Relaxed structures from a DFT study of these cases:
- solid In2(tmeda)(Me)6; molecular crystal, 2 formula units per primitive cell, hypothetical packing copied from the Ga analogue
- gaseous In2(tmeda)(Me)6; 2 formula units per primitive cell, hypothetical packing copied from the Ga analogue

They can include metastable forms, forms that only their symmetry keeps from distorting, and reference structures, such as a clean host or a free molecule. Many lattices were held, and may come from another functional.

The crystal (InC6H17N), relaxed in rev-vdW-DF2 with the lattice free:
{"group": "P2_1/c", "cell": {"a": 10.95, "b": 7.361, "c": 12.976, "beta": 119.99}, "sites": [["C", "4e", 0.0234, 0.7312, 0.4724], ["C", "4e", 0.189, 0.5122, 0.3132], ["C", "4e", 0.2279, 0.5142, 0.8326], ["C", "4e", 0.2841, 0.064, 0.5333], ["C", "4e", 0.3996, 0.557, 0.6482], ["C", "4e", 0.4622, 0.5876, 0.0013], ["H", "4e", 0.0133, 0.1377, 0.5737], ["H", "4e", 0.0396, 0.7442, 0.5629], ["H", "4e", 0.0603, 0.1303, 0.0765], ["H", "4e", 0.1148, 0.5172, 0.8039], ["H", "4e", 0.1266, 0.6, 0.2354], ["H", "4e", 0.1305, 0.116, 0.7984], ["H", "4e", 0.1719, 0.0618, 0.5067], ["H", "4e", 0.2483, 0.6119, 0.7789], ["H", "4e", 0.2541, 0.124, 0.3165], ["H", "4e", 0.2896, 0.0192, 0.8171], ["H", "4e", 0.3119, 0.2046, 0.523], ["H", "4e", 0.3468, 0.0245, 0.6276], ["H", "4e", 0.371, 0.061, 0.1841], ["H", "4e", 0.4331, 0.6681, 0.7138], ["H", "4e", 0.4712, 0.6928, 0.9449], ["H", "4e", 0.4884, 0.1415, 0.4073], ["H", "4e", 0.4895, 0.5182, 0.6371], ["In", "4e", 0.2173, 0.6402, 0.477], ["N", "4e", 0.3096, 0.566, 0.9594]]}

A free molecule (12 C, 34 H, 2 In and 2 N atoms), relaxed in rev-vdW-DF2:
50
pbc="F F F"
H 1.733 1.772 1.156
H 3.083 0.818 1.835
H 2.783 0.791 0.076
H 0.144 0.575 2.669
H 0.13 -1.222 2.639
H 1.522 -0.349 3.336
H -1.733 -1.772 -1.156
H -3.083 -0.818 -1.835
H -2.783 -0.791 -0.076
H -0.144 -0.575 -2.669
H -0.13 1.222 -2.639
H -1.522 0.349 -3.336
H 0.001 -1.521 0.284
H 1.131 -0.687 -0.8
H -1.131 0.687 0.8
H -0.001 1.521 -0.284
H 3.174 -1.797 -1.528
H 4.503 -0.976 -0.654
H 4.583 -2.721 -0.974
H 4.836 -2.618 3.182
H 4.404 -0.899 3.088
H 3.34 -2.048 3.955
H 0.575 -3.638 2.01
H 0.798 -3.902 0.254
H 1.742 -4.841 1.43
H -3.174 1.797 1.528
H -4.503 0.976 0.654
H -4.583 2.721 0.974
H -4.836 2.618 -3.182
H -4.404 0.899 -3.088
H -3.34 2.048 -3.955
H -0.575 3.638 -2.01
H -0.798 3.902 -0.254
H -1.742 4.841 -1.43
C 2.301 0.827 1.063
C 0.766 -0.331 2.539
C -2.301 -0.827 -1.063
C -0.766 0.331 -2.539
C 0.512 -0.563 0.103
C -0.512 0.563 -0.103
C 3.904 -1.897 -0.709
C 3.991 -1.92 3.078
C 1.316 -3.848 1.223
C -3.904 1.897 0.709
C -3.991 1.92 -3.078
C -1.316 3.848 -1.223
N 1.447 -0.361 1.234
N -1.447 0.361 -1.234
In 2.923 -2.346 1.207
In -2.923 2.346 -1.207

A free molecule (12 C, 34 H, 2 In and 2 N atoms), relaxed in rev-vdW-DF2:
50
pbc="F F F"
H 0.475 -2.495 -1.689
H 0.925 -3.575 -0.327
H -0.595 -2.655 -0.254
H 2.721 -1.425 -1.383
H 3.149 -0.792 0.241
H 3.016 -2.555 -0.016
H -0.886 2.106 1.818
H -1.104 3.349 0.541
H 0.396 2.396 0.597
H -3.026 1.073 1.103
H -3.256 0.698 -0.639
H -3.159 2.398 -0.104
H 0.754 -0.046 -1.378
H 1.277 0.547 0.218
H -1.459 -0.678 -0.477
H -0.959 -0.257 1.182
H -1.588 -1.499 3.128
H -1.436 -2.87 1.994
H -1.06 -3.096 3.713
H 2.517 -4.048 3.553
H 2.273 -4.331 1.819
H 3.578 -3.241 2.374
H 2.7 0.432 2.43
H 1.053 0.883 2.964
H 2.193 0.134 4.104
H 1.482 2.928 -1.488
H 1.358 3.371 -3.201
H 1.793 1.703 -2.749
H -2.245 4.354 -3.369
H -2.221 4.393 -1.596
H -3.437 3.401 -2.455
H -2.568 -0.204 -2.927
H -0.861 -0.646 -3.228
H -1.781 0.262 -4.447
C 0.45 -2.619 -0.588
C 2.598 -1.579 -0.293
C -0.688 2.356 0.758
C -2.774 1.385 0.07
C 0.641 -0.196 -0.286
C -0.819 -0.003 0.112
C -0.988 -2.386 2.875
C 2.545 -3.567 2.563
C 1.848 0.128 3.059
C 1.165 2.565 -2.477
C -2.392 3.742 -2.467
C -1.619 0.141 -3.365
N 1.173 -1.527 0.088
N -1.314 1.37 -0.142
In 1.131 -1.886 2.541
In -0.978 2.061 -2.5
